Relaxed structures from a DFT study of Zr(NEtMe)4 adsorbed on bare Ge(100), with buckled dimers (p(2×2))

They can include metastable forms and reference structures, such as a clean host or a free molecule. Learned potentials proposed many of the starting structures, and made any amorphous part.

A slab (C12Ge112H64N4Zr), relaxed in r2SCAN+rVV10 with the first 64 atoms held:
193
Lattice="15.9997 0 0 0 15.9997 0 0 0 34" pbc="T T F"
H 0.804 2.013 5
H 3.196 1.987 5
H 4.804 1.987 5
H 7.196 2.013 5
H 8.804 2.013 5
H 11.196 1.987 5
H 12.804 1.987 5
H 15.196 2.013 5
H 0.8 6.009 5.007
H 3.2 5.991 5.007
H 4.8 5.991 5.007
H 7.199 6.009 5.007
H 8.8 6.009 5.007
H 11.199 5.991 5.007
H 12.8 5.991 5.007
H 15.199 6.009 5.007
H 0.804 10.013 5
H 3.196 9.987 5
H 4.804 9.987 5
H 7.196 10.013 5
H 8.804 10.013 5
H 11.196 9.987 5
H 12.804 9.987 5
H 15.196 10.013 5
H 0.8 14.009 5.007
H 3.2 13.991 5.007
H 4.8 13.991 5.007
H 7.199 14.009 5.007
H 8.8 14.009 5.007
H 11.199 13.991 5.007
H 12.8 13.991 5.007
H 15.199 14.009 5.007
Ge 2 2 5.938
Ge 6 2 5.938
Ge 10 2 5.938
Ge 14 2 5.938
Ge 2 6 5.938
Ge 6 6 5.938
Ge 10 6 5.938
Ge 14 6 5.938
Ge 2 10 5.938
Ge 6 10 5.938
Ge 10 10 5.938
Ge 14 10 5.938
Ge 2 14 5.938
Ge 6 14 5.938
Ge 10 14 5.938
Ge 14 14 5.938
Ge 2 0 7.353
Ge 6 0 7.353
Ge 10 0 7.353
Ge 14 0 7.353
Ge 2 4 7.353
Ge 6 4 7.353
Ge 10 4 7.353
Ge 14 4 7.353
Ge 2 8 7.353
Ge 6 8 7.353
Ge 10 8 7.353
Ge 14 8 7.353
Ge 2 12 7.353
Ge 6 12 7.353
Ge 10 12 7.353
Ge 14 12 7.353
Ge 7.995 0.023 8.749
Ge 4.003 0.042 8.767
Ge 12.005 0.054 8.761
Ge 0 3.935 8.758
Ge 7.996 3.947 8.756
Ge 4 3.985 8.769
Ge 12.001 3.976 8.763
Ge -0.001 8.031 8.775
Ge 7.998 8.028 8.765
Ge 3.998 8.069 8.758
Ge 12.006 8.057 8.755
Ge 0 11.948 8.774
Ge 3.999 11.987 8.76
Ge 7.996 11.959 8.766
Ge 12.009 11.986 8.752
Ge 15.996 15.997 8.764
Ge 0.003 5.968 10.072
Ge 3.998 6.038 10.081
Ge 7.997 5.976 10.075
Ge 12.004 6.024 10.072
Ge 4.01 14.015 10.105
Ge 7.994 14.004 10.08
Ge 12.019 14.02 10.076
Ge 15.981 13.974 10.121
Ge 7.996 1.978 10.248
Ge 12.027 10.025 10.244
Ge 4.007 2.011 10.267
Ge 11.989 2.017 10.272
Ge 15.989 1.958 10.253
Ge 0.002 9.991 10.301
Ge 3.991 10.032 10.264
Ge 7.998 9.989 10.271
Ge 10.011 14.021 11.401
Ge 1.997 6 11.472
Ge 5.999 6.015 11.47
Ge 10.001 5.988 11.456
Ge 14.005 5.977 11.459
Ge 2.003 13.928 11.475
Ge 13.98 13.938 11.521
Ge 6.01 13.97 11.492
Ge 1.995 2.013 11.706
Ge 6.007 2.012 11.732
Ge 9.974 1.987 11.721
Ge 13.999 1.965 11.726
Ge 5.987 10.036 11.724
Ge 10.035 10.002 11.68
Ge 2.009 10.031 11.758
Ge 13.99 10.017 11.765
Ge 9.941 12.127 12.922
Ge 14.153 4.052 13.048
Ge 10.177 7.916 13.02
Ge 13.895 7.891 13.045
Ge 5.86 7.952 13.043
Ge 10.103 15.871 12.987
Ge 1.875 4.086 13.07
Ge 6.138 4.107 13.072
Ge 9.854 4.078 13.055
Ge 2.143 7.922 13.063
Ge 2.003 12.111 13.124
Ge 5.954 12.107 13.083
Ge 1.963 15.919 13.05
Ge 6.038 15.911 13.083
Ge 13.831 15.882 13.077
Ge 14.051 12.093 13.165
Ge 12.013 4.921 13.803
Ge 8.015 7.11 13.786
Ge 4.004 4.99 13.857
Ge 0.023 7.007 13.851
Ge 3.99 14.852 13.886
Ge 15.911 14.887 13.883
Ge 8.102 15.008 14.131
Ge 11.905 12.898 14.213
Ge 8.012 12.525 14.384
Ge 8.005 4.764 14.639
Ge 12.032 7.282 14.622
Ge 3.996 12.491 14.633
Ge 11.917 15.431 14.612
Ge 0.002 4.612 14.678
Ge 4.013 7.384 14.672
H 10.534 10.105 14.737
Ge 0.041 12.528 14.656
H 8.093 1.801 14.999
C 10.517 10.128 15.826
H 12.631 10.508 15.946
H 7.345 10.055 16.038
C 8.06 1.729 16.09
H 9.566 10.559 16.138
N 8.289 15.215 16.109
H 9.86 0.587 16.246
H 10.556 9.095 16.176
N 11.645 12.363 16.164
H 7.014 1.739 16.4
C 11.696 10.889 16.38
H 6.546 14.037 16.352
H 8.525 2.631 16.489
C 8.821 0.515 16.577
H 13.723 12.424 16.624
H 6.278 15.759 16.582
Zr 9.575 13.327 16.74
H 12.901 13.987 16.728
C 6.99 14.948 16.758
C 12.793 12.92 16.92
H 5.949 9.771 17.078
C 7.003 10.056 17.076
H 6.575 12.147 17.094
H 11.503 15.508 17.449
H 11.773 10.721 17.461
H 7.557 9.294 17.626
H 8.827 0.491 17.672
C 7.16 11.444 17.689
N 8.538 11.924 17.771
H 7.123 14.833 17.84
H 12.641 12.766 17.994
H 9.452 10.153 18.511
N 10.087 14.318 18.476
C 11.136 15.331 18.464
H 6.73 11.449 18.702
H 10.766 0.293 18.847
C 9.308 11.206 18.776
H 10.298 11.655 18.897
H 11.996 15.037 19.076
H 8.564 13.59 19.686
H 8.812 11.244 19.756
C 9.385 14.305 19.755
H 8.93 15.296 19.925
H 10.779 13.015 20.806
C 10.265 13.967 20.955
H 11.018 14.735 21.137
H 9.652 13.886 21.854

A slab (C12Ge112H64N4Zr), relaxed in r2SCAN+rVV10 with the first 64 atoms held:
193
Lattice="15.9997 0 0 0 15.9997 0 0 0 34" pbc="T T F"
H 0.804 2.013 5
H 3.196 1.987 5
H 4.804 1.987 5
H 7.196 2.013 5
H 8.804 2.013 5
H 11.196 1.987 5
H 12.804 1.987 5
H 15.196 2.013 5
H 0.8 6.009 5.007
H 3.2 5.991 5.007
H 4.8 5.991 5.007
H 7.199 6.009 5.007
H 8.8 6.009 5.007
H 11.199 5.991 5.007
H 12.8 5.991 5.007
H 15.199 6.009 5.007
H 0.804 10.013 5
H 3.196 9.987 5
H 4.804 9.987 5
H 7.196 10.013 5
H 8.804 10.013 5
H 11.196 9.987 5
H 12.804 9.987 5
H 15.196 10.013 5
H 0.8 14.009 5.007
H 3.2 13.991 5.007
H 4.8 13.991 5.007
H 7.199 14.009 5.007
H 8.8 14.009 5.007
H 11.199 13.991 5.007
H 12.8 13.991 5.007
H 15.199 14.009 5.007
Ge 2 2 5.938
Ge 6 2 5.938
Ge 10 2 5.938
Ge 14 2 5.938
Ge 2 6 5.938
Ge 6 6 5.938
Ge 10 6 5.938
Ge 14 6 5.938
Ge 2 10 5.938
Ge 6 10 5.938
Ge 10 10 5.938
Ge 14 10 5.938
Ge 2 14 5.938
Ge 6 14 5.938
Ge 10 14 5.938
Ge 14 14 5.938
Ge 2 0 7.353
Ge 6 0 7.353
Ge 10 0 7.353
Ge 14 0 7.353
Ge 2 4 7.353
Ge 6 4 7.353
Ge 10 4 7.353
Ge 14 4 7.353
Ge 2 8 7.353
Ge 6 8 7.353
Ge 10 8 7.353
Ge 14 8 7.353
Ge 2 12 7.353
Ge 6 12 7.353
Ge 10 12 7.353
Ge 14 12 7.353
Ge 3.988 11.973 8.747
Ge 0.002 0.005 8.765
Ge 8.009 0.017 8.751
Ge 3.994 0.055 8.754
Ge 11.997 0.06 8.77
Ge 0.004 3.929 8.768
Ge 8.005 3.937 8.758
Ge 3.996 3.989 8.758
Ge 11.997 3.983 8.771
Ge 0.002 8.02 8.77
Ge 8.003 8.009 8.76
Ge 3.995 8.06 8.761
Ge 11.998 8.073 8.766
Ge 0.004 11.946 8.772
Ge 8.008 11.936 8.753
Ge 11.997 12.003 8.77
Ge 3.972 14.011 10.049
Ge 0 5.967 10.083
Ge 4 6.03 10.084
Ge 8.001 5.965 10.083
Ge 12 6.037 10.082
Ge 0.015 13.976 10.109
Ge 8.032 13.974 10.054
Ge 11.979 14.038 10.114
Ge 4.001 2.029 10.249
Ge 0.01 1.956 10.278
Ge 8.021 1.973 10.255
Ge 11.991 2.023 10.284
Ge 0.005 9.98 10.283
Ge 3.986 10.024 10.262
Ge 8 9.966 10.254
Ge 11.993 10.046 10.275
Ge 5.999 13.966 11.328
Ge 2 5.995 11.475
Ge 6.001 5.992 11.478
Ge 10 6.008 11.475
Ge 14 6.004 11.473
Ge 2.015 13.975 11.503
Ge 9.984 14.049 11.518
Ge 13.999 14.007 11.469
Ge 2.022 1.979 11.74
Ge 6.01 2.002 11.678
Ge 14.002 1.998 11.731
Ge 5.995 9.994 11.693
Ge 9.986 10.023 11.736
Ge 13.996 10.012 11.735
Ge 9.995 1.977 11.765
Ge 2.002 10.019 11.761
Ge 5.927 15.844 12.837
Ge 6.108 12.127 12.904
Ge 1.869 4.073 13.064
Ge 6.139 4.062 13.064
Ge 9.872 4.089 13.066
Ge 14.127 4.087 13.066
Ge 2.131 7.911 13.072
Ge 5.868 7.92 13.059
Ge 10.132 7.93 13.065
Ge 13.872 7.92 13.068
Ge 1.903 12.121 13.11
Ge 9.851 12.113 13.086
Ge 14.108 12.105 13.067
Ge 2.152 15.891 13.104
Ge 10.05 15.899 13.149
Ge 13.876 15.912 13.067
Ge 4.005 4.952 13.843
Ge 8.001 7.034 13.845
Ge 11.999 4.989 13.856
Ge 0 7.014 13.858
Ge 11.982 13.015 13.878
Ge 0.003 15.008 13.877
Ge 4.087 12.794 14.123
Ge 7.87 15.13 14.119
Ge 7.9 12.647 14.548
Ge 4.167 15.337 14.473
Ge 0 4.621 14.677
Ge 8.003 4.649 14.67
Ge 4.005 7.333 14.667
Ge 12 7.381 14.677
Ge 15.977 12.635 14.669
Ge 12.005 15.396 14.677
H 6.179 1.228 15.291
H 4.472 10.107 15.378
H 6.065 10.863 15.461
H 7.842 1.726 15.604
H 2.165 10.607 15.595
C 5.09 10.809 15.944
C 7.01 1.12 15.993
N 4.468 12.15 16.003
N 7.425 15.691 15.994
H 9.459 0.24 16.297
C 2.387 10.803 16.646
H 2.607 12.938 16.599
H 2.706 15.047 16.598
Zr 5.748 14.035 16.692
H 9.074 14.548 16.675
C 8.705 15.573 16.731
C 3.218 12.064 16.832
H 5.216 10.402 16.952
H 2.873 9.919 17.06
H 7.012 11.66 17.142
H 6.274 2.694 17.242
H 1.433 10.94 17.157
C 6.579 1.652 17.349
H 2.936 0.447 17.643
C 3.005 15.351 17.599
H 5.729 1.084 17.733
H 8.587 15.838 17.78
H 3.506 12.149 17.886
N 4.356 14.905 17.932
H 7.387 1.626 18.083
C 7.326 12.033 18.12
H 8.424 11.957 18.103
N 6.954 13.444 18.233
H 2.276 14.938 18.307
H 7.07 10.099 19.039
C 6.757 11.131 19.208
H 5.665 11.159 19.206
H 7.502 15.143 19.348
H 8.678 13.826 19.37
C 7.604 14.059 19.37
C 4.556 15.137 19.37
H 4.014 0.051 19.649
H 5.603 15.343 19.575
H 4.689 13.091 20.038
H 3.042 13.737 20.059
H 7.101 11.423 20.202
C 4.09 13.98 20.243
H 7.188 13.71 20.323
H 4.196 14.229 21.301

A slab (C12Ge112H64N4Zr), relaxed in r2SCAN+rVV10 with the first 64 atoms held:
193
Lattice="15.9997 0 0 0 15.9997 0 0 0 34" pbc="T T F"
H 0.804 2.013 5
H 3.196 1.987 5
H 4.804 1.987 5
H 7.196 2.013 5
H 8.804 2.013 5
H 11.196 1.987 5
H 12.804 1.987 5
H 15.196 2.013 5
H 0.8 6.009 5.007
H 3.2 5.991 5.007
H 4.8 5.991 5.007
H 7.199 6.009 5.007
H 8.8 6.009 5.007
H 11.199 5.991 5.007
H 12.8 5.991 5.007
H 15.199 6.009 5.007
H 0.804 10.013 5
H 3.196 9.987 5
H 4.804 9.987 5
H 7.196 10.013 5
H 8.804 10.013 5
H 11.196 9.987 5
H 12.804 9.987 5
H 15.196 10.013 5
H 0.8 14.009 5.007
H 3.2 13.991 5.007
H 4.8 13.991 5.007
H 7.199 14.009 5.007
H 8.8 14.009 5.007
H 11.199 13.991 5.007
H 12.8 13.991 5.007
H 15.199 14.009 5.007
Ge 2 2 5.938
Ge 6 2 5.938
Ge 10 2 5.938
Ge 14 2 5.938
Ge 2 6 5.938
Ge 6 6 5.938
Ge 10 6 5.938
Ge 14 6 5.938
Ge 2 10 5.938
Ge 6 10 5.938
Ge 10 10 5.938
Ge 14 10 5.938
Ge 2 14 5.938
Ge 6 14 5.938
Ge 10 14 5.938
Ge 14 14 5.938
Ge 2 0 7.353
Ge 6 0 7.353
Ge 10 0 7.353
Ge 14 0 7.353
Ge 2 4 7.353
Ge 6 4 7.353
Ge 10 4 7.353
Ge 14 4 7.353
Ge 2 8 7.353
Ge 6 8 7.353
Ge 10 8 7.353
Ge 14 8 7.353
Ge 2 12 7.353
Ge 6 12 7.353
Ge 10 12 7.353
Ge 14 12 7.353
Ge 0 0.008 8.763
Ge 7.997 0.005 8.757
Ge 12.004 0.044 8.761
Ge 4 0.055 8.764
Ge -0.001 3.936 8.765
Ge 7.998 3.941 8.755
Ge 3.999 3.979 8.767
Ge 12.003 3.985 8.766
Ge -0.001 8.027 8.765
Ge 8 8.022 8.766
Ge 4.002 8.066 8.758
Ge 11.999 8.074 8.759
Ge 7.997 11.933 8.758
Ge 4.004 11.988 8.757
Ge 12.005 11.986 8.761
Ge 15.994 11.955 8.772
Ge 0.001 5.973 10.076
Ge 4.003 6.032 10.074
Ge 7.998 5.97 10.077
Ge 11.999 6.038 10.074
Ge 3.997 14.023 10.087
Ge 8.004 13.964 10.077
Ge 12.031 14.022 10.094
Ge 15.98 13.987 10.111
Ge 7.988 1.97 10.245
Ge 0.004 1.964 10.268
Ge 3.99 2.018 10.276
Ge 12.012 2.013 10.259
Ge 4.005 10.033 10.259
Ge 8.013 9.976 10.279
Ge 11.996 10.032 10.271
Ge 15.985 9.983 10.274
Ge 10.012 13.9 11.422
Ge 2.004 6.008 11.461
Ge 6 5.997 11.47
Ge 9.999 6.006 11.464
Ge 13.999 6.02 11.465
Ge 2 13.997 11.46
Ge 6.005 13.981 11.466
Ge 13.998 13.953 11.521
Ge 1.991 1.968 11.749
Ge 6.001 1.994 11.723
Ge 9.995 2.007 11.685
Ge 14.005 1.994 11.741
Ge 2.005 10.021 11.707
Ge 6.002 10.004 11.725
Ge 13.988 10.064 11.74
Ge 10.003 10.041 11.751
Ge 9.99 15.858 12.922
Ge 1.891 4.087 13.046
Ge 2.15 7.937 13.041
Ge 13.853 7.955 13.041
Ge 6.138 4.079 13.064
Ge 9.879 4.087 13.051
Ge 14.134 4.103 13.057
Ge 5.878 7.914 13.062
Ge 10.13 7.928 13.054
Ge 1.842 12.091 13.053
Ge 6.123 12.082 13.08
Ge 10.029 12.123 13.099
Ge 13.977 12.119 13.122
Ge 2.089 15.843 13.052
Ge 5.853 15.905 13.055
Ge 13.988 15.884 13.092
Ge 12.005 5.003 13.848
Ge -0.001 7.093 13.803
Ge 3.981 12.977 13.842
Ge 7.937 14.919 13.838
Ge 4.013 4.986 13.851
Ge 8.01 7.016 13.853
Ge 0.027 15.019 14.211
Ge 11.937 14.995 14.203
Ge 0.025 4.726 14.605
Ge 11.986 12.454 14.633
Ge 8.051 12.557 14.628
Ge 3.993 15.37 14.636
H 10.856 1.707 14.722
Ge 8.012 4.617 14.669
Ge 4.002 7.378 14.669
Ge 12.001 7.387 14.665
Ge 15.948 12.48 14.652
H 12.604 1.876 14.806
H 1.332 1.356 15.113
C 11.72 1.586 15.386
H 15.725 1.926 15.451
N 11.828 0.19 15.87
C 0.55 1.331 15.883
H 9.745 15.935 15.963
N 0.061 15.933 16.051
H 11.6 2.277 16.224
H 13.879 13.537 16.517
H 1.988 15.179 16.556
H 14.831 3.328 16.683
C 10.597 15.912 16.659
Zr 13.935 0.174 16.761
H 10.767 13.752 16.778
H 0.631 14.103 16.925
C 0.957 15.142 16.925
H 1.224 3.052 16.951
C 1.088 1.986 17.144
H 13.192 3.821 17.052
H 10.444 0.755 17.343
H 2.057 1.567 17.416
C 10.6 14.612 17.43
C 14.074 3.305 17.468
C 13.946 13.475 17.617
N 13.714 1.92 17.749
H 14.857 12.909 17.831
H 13.072 12.892 17.93
H 9.629 14.479 17.91
H 0.938 15.522 17.949
H 0.408 1.877 17.991
H 11.37 14.609 18.204
N 13.949 14.802 18.21
H 14.93 5.068 18.334
H 11.82 2.501 18.495
C 12.647 1.822 18.742
C 14.579 4.091 18.67
H 12.239 0.807 18.791
H 15.412 3.58 19.156
H 13.796 4.257 19.411
H 13.001 2.074 19.747
C 13.924 14.812 19.665
H 12.983 14.359 20.013
H 0.048 14.495 19.965
H 13.924 15.851 19.998
H 15.087 13.017 20.086
C 15.098 14.083 20.309
H 15.048 14.196 21.393

A slab (Ge112H32), relaxed in r2SCAN+rVV10 with the first 64 atoms held:
144
Lattice="15.9997 0 0 0 15.9997 0 0 0 27" pbc="T T F"
H 0.804 2.013 5
H 3.196 1.987 5
H 4.804 1.987 5
H 7.196 2.013 5
H 8.804 2.013 5
H 11.196 1.987 5
H 12.804 1.987 5
H 15.196 2.013 5
H 0.8 6.009 5.007
H 3.2 5.991 5.007
H 4.8 5.991 5.007
H 7.199 6.009 5.007
H 8.8 6.009 5.007
H 11.199 5.991 5.007
H 12.8 5.991 5.007
H 15.199 6.009 5.007
H 0.804 10.013 5
H 3.196 9.987 5
H 4.804 9.987 5
H 7.196 10.013 5
H 8.804 10.013 5
H 11.196 9.987 5
H 12.804 9.987 5
H 15.196 10.013 5
H 0.8 14.009 5.007
H 3.2 13.991 5.007
H 4.8 13.991 5.007
H 7.199 14.009 5.007
H 8.8 14.009 5.007
H 11.199 13.991 5.007
H 12.8 13.991 5.007
H 15.199 14.009 5.007
Ge 2 2 5.938
Ge 6 2 5.938
Ge 10 2 5.938
Ge 14 2 5.938
Ge 2 6 5.938
Ge 6 6 5.938
Ge 10 6 5.938
Ge 14 6 5.938
Ge 2 10 5.938
Ge 6 10 5.938
Ge 10 10 5.938
Ge 14 10 5.938
Ge 2 14 5.938
Ge 6 14 5.938
Ge 10 14 5.938
Ge 14 14 5.938
Ge 2 0 7.353
Ge 6 0 7.353
Ge 10 0 7.353
Ge 14 0 7.353
Ge 2 4 7.353
Ge 6 4 7.353
Ge 10 4 7.353
Ge 14 4 7.353
Ge 2 8 7.353
Ge 6 8 7.353
Ge 10 8 7.353
Ge 14 8 7.353
Ge 2 12 7.353
Ge 6 12 7.353
Ge 10 12 7.353
Ge 14 12 7.353
Ge 4 0.045 8.758
Ge 8.003 0.013 8.758
Ge 15.997 0.014 8.757
Ge 12 0.062 8.763
Ge -0.001 3.942 8.759
Ge 8.001 3.942 8.759
Ge 4 3.991 8.764
Ge 12 3.986 8.766
Ge 0.002 8.022 8.766
Ge 7.998 8.021 8.765
Ge 4 8.069 8.763
Ge 12 8.064 8.76
Ge 0.001 11.941 8.765
Ge 8 11.94 8.765
Ge 4 11.976 8.761
Ge 12 11.988 8.764
Ge -0.001 5.972 10.079
Ge 4 6.036 10.084
Ge 8.001 5.971 10.079
Ge 12 6.033 10.082
Ge 0 13.98 10.084
Ge 4 14.016 10.085
Ge 8.001 13.979 10.084
Ge 12 14.033 10.087
Ge 4 2.016 10.249
Ge 8.011 1.97 10.256
Ge 12 2.026 10.271
Ge 15.989 1.971 10.256
Ge 0.014 9.976 10.279
Ge 4 10.026 10.28
Ge 7.987 9.976 10.279
Ge 12 10.027 10.267
Ge 1.997 6 11.471
Ge 6.003 6 11.471
Ge 9.999 5.997 11.47
Ge 14 5.997 11.47
Ge 1.999 13.926 11.467
Ge 6.002 13.926 11.466
Ge 10.002 13.988 11.477
Ge 13.999 13.989 11.473
Ge 2 2.021 11.7
Ge 6.001 2.02 11.701
Ge 9.998 1.996 11.734
Ge 14.002 1.996 11.734
Ge 9.998 9.991 11.723
Ge 14.002 9.992 11.723
Ge 2.006 10.027 11.756
Ge 5.995 10.026 11.756
Ge 1.988 15.927 13.039
Ge 6.016 15.925 13.039
Ge 1.868 4.089 13.069
Ge 6.133 4.088 13.069
Ge 9.87 4.085 13.066
Ge 14.131 4.085 13.066
Ge 2.132 7.918 13.06
Ge 5.868 7.918 13.061
Ge 10.127 7.908 13.065
Ge 13.872 7.909 13.065
Ge 1.997 12.111 13.117
Ge 6.006 12.11 13.115
Ge 9.868 12.068 13.072
Ge 14.13 12.071 13.069
Ge 10.149 15.905 13.073
Ge 13.853 15.904 13.07
Ge 4.001 4.984 13.851
Ge 12 4.984 13.851
Ge 0.006 7.015 13.852
Ge 7.994 7.014 13.853
Ge 11.999 12.966 13.853
Ge 4.001 14.81 13.862
Ge 8.068 14.902 13.862
Ge 15.935 14.902 13.86
Ge 4.002 12.466 14.625
Ge 8.004 4.62 14.684
Ge 15.997 4.621 14.684
Ge 4 7.371 14.674
Ge 11.999 7.373 14.678
Ge 0.033 12.541 14.66
Ge 7.966 12.541 14.662
Ge 12.002 15.358 14.689

The free adsorbate (C12H32N4Zr), relaxed in r2SCAN+rVV10:
49
C12H32N4Zr
Zr 0.183 0.139 0.191
C 1.42 0.225 4.24
C 0.212 0.523 3.354
N 0.555 0.992 2.026
C 1.139 2.319 2.005
H 2.066 -0.516 3.764
H 2.013 1.121 4.427
H 1.1 -0.166 5.208
H -0.429 1.265 3.861
H -0.388 -0.386 3.249
H 1.267 2.662 0.972
H 0.497 3.055 2.514
H 2.13 2.363 2.479
C -2.82 -2.402 -0.999
C -2.507 -1.569 0.243
N -1.092 -1.441 0.531
C -0.488 -2.648 1.059
H -2.434 -3.419 -0.909
H -2.372 -1.944 -1.883
H -3.898 -2.471 -1.156
H -2.926 -0.566 0.105
H -3.025 -2.004 1.113
H -0.966 -2.963 1.999
H 0.574 -2.479 1.278
H -0.533 -3.5 0.365
C -1.445 1.799 -3.391
C -0.402 2.075 -2.31
N -0.74 1.535 -1.008
C -1.864 2.196 -0.372
H -2.399 2.275 -3.158
H -1.619 0.725 -3.489
H -1.111 2.185 -4.356
H 0.557 1.646 -2.616
H -0.246 3.164 -2.235
H -1.989 1.83 0.655
H -2.817 2.021 -0.889
H -1.714 3.285 -0.308
C 0.877 -1.653 -2.419
C 2.197 -1.212 -1.808
N 2.016 -0.379 -0.637
C 3.293 0.014 -0.074
H 1.044 -2.231 -3.328
H 0.258 -0.79 -2.688
H 0.304 -2.274 -1.727
H 2.784 -0.665 -2.565
H 2.795 -2.105 -1.556
H 3.901 0.575 -0.801
H 3.888 -0.858 0.238
H 3.151 0.646 0.805
